Relaxed crystal structures

ScBeAlSi2 (P3m1), relaxed in r2SCAN:
{"group": "P3m1", "cell": {"a": 3.933, "c": 6.409}, "sites": [["Sc", "1a", 0, 0, 0], ["Si", "1b", "1/3", "2/3", 0.2388], ["Al", "1b", "1/3", "2/3", 0.6159], ["Si", "1c", "2/3", "1/3", 0.7444], ["Be", "1c", "2/3", "1/3", 0.3436]]}

ScZrAlB2 (P3m1), relaxed in r2SCAN:
{"group": "P3m1", "cell": {"a": 3.159, "c": 8.336}, "sites": [["Al", "1b", "1/3", "2/3", 0], ["Sc", "1a", 0, 0, 0.2934], ["Zr", "1a", 0, 0, 0.709], ["B", "1b", "1/3", "2/3", 0.4989], ["B", "1c", "2/3", "1/3", 0.499]]}

Ti2BeAl2 (I4/mmm), relaxed in r2SCAN:
{"group": "I4/mmm", "cell": {"a": 2.799, "c": 18.832}, "sites": [["Be", "2a", 0, 0, 0], ["Ti", "4e", 0, 0, 0.4123], ["Al", "4e", 0, 0, 0.1946]]}

TiAl2 (I4/mmm), relaxed in r2SCAN:
{"group": "I4/mmm", "cell": {"a": 2.892, "c": 11.472}, "sites": [["Ti", "2a", 0, 0, 0], ["Al", "4e", 0, 0, 0.3346]]}

LiZrAlSi2 (P3m1), relaxed in r2SCAN:
{"group": "P3m1", "cell": {"a": 4.013, "c": 6.496}, "sites": [["Zr", "1a", 0, 0, 0], ["Si", "1b", "1/3", "2/3", 0.2307], ["Al", "1b", "1/3", "2/3", 0.62], ["Si", "1c", "2/3", "1/3", 0.7621], ["Li", "1c", "2/3", "1/3", 0.3562]]}

LiAlSi3 (P3m1), relaxed in r2SCAN:
{"group": "P3m1", "cell": {"a": 3.951, "c": 6.816}, "sites": [["Li", "1a", 0, 0, 0], ["Si", "1b", "1/3", "2/3", 0.282], ["Al", "1b", "1/3", "2/3", 0.6779], ["Si", "1c", "2/3", "1/3", 0.7826], ["Si", "1c", "2/3", "1/3", 0.4161]]}

YBeAlSi2 (P3m1), relaxed in r2SCAN:
{"group": "P3m1", "cell": {"a": 4.02, "c": 6.707}, "sites": [["Y", "1a", 0, 0, 0], ["Si", "1b", "1/3", "2/3", 0.253], ["Al", "1b", "1/3", "2/3", 0.6146], ["Si", "1c", "2/3", "1/3", 0.728], ["Be", "1c", "2/3", "1/3", 0.3459]]}

ScTiAlB2 (Amm2), relaxed in r2SCAN:
{"group": "Amm2", "cell": {"a": 3.394, "b": 3.096, "c": 11.797}, "sites": [["Al", "2a", 0, 0, 0], ["Ti", "2b", 0.5, 0, 0.6324], ["Sc", "2b", 0.5, 0, 0.3482], ["B", "2a", 0, 0, 0.1963], ["B", "2a", 0, 0, 0.7671]]}

Ti2BeAlB (Amm2), relaxed in r2SCAN:
{"group": "Amm2", "cell": {"a": 3.313, "b": 3.212, "c": 11.452}, "sites": [["Al", "2a", 0, 0, 0], ["Ti", "2b", 0.5, 0, 0.6393], ["Ti", "2b", 0.5, 0, 0.3545], ["B", "2a", 0, 0, 0.2006], ["Be", "2a", 0, 0, 0.7888]]}

Ti2BeAlB (Immm), relaxed in r2SCAN:
{"group": "Immm", "cell": {"a": 6.655, "b": 3.202, "c": 11.455}, "sites": [["Al", "2a", 0, 0, 0], ["Al", "2b", 0, 0.5, 0.5], ["Ti", "8m", 0.2562, 0, 0.357], ["B", "4i", 0, 0, 0.2054], ["Be", "4j", 0.5, 0, 0.2056]]}

Ti2BeAlB (Pmma), relaxed in r2SCAN:
{"group": "Pmma", "cell": {"a": 3.121, "b": 3.371, "c": 11.606}, "sites": [["B", "2e", 0.25, 0, 0.0378], ["Ti", "2f", 0.25, 0.5, 0.8971], ["Al", "2e", 0.25, 0, 0.2416], ["Be", "2e", 0.25, 0, 0.448], ["Ti", "2f", 0.25, 0.5, 0.6161]]}
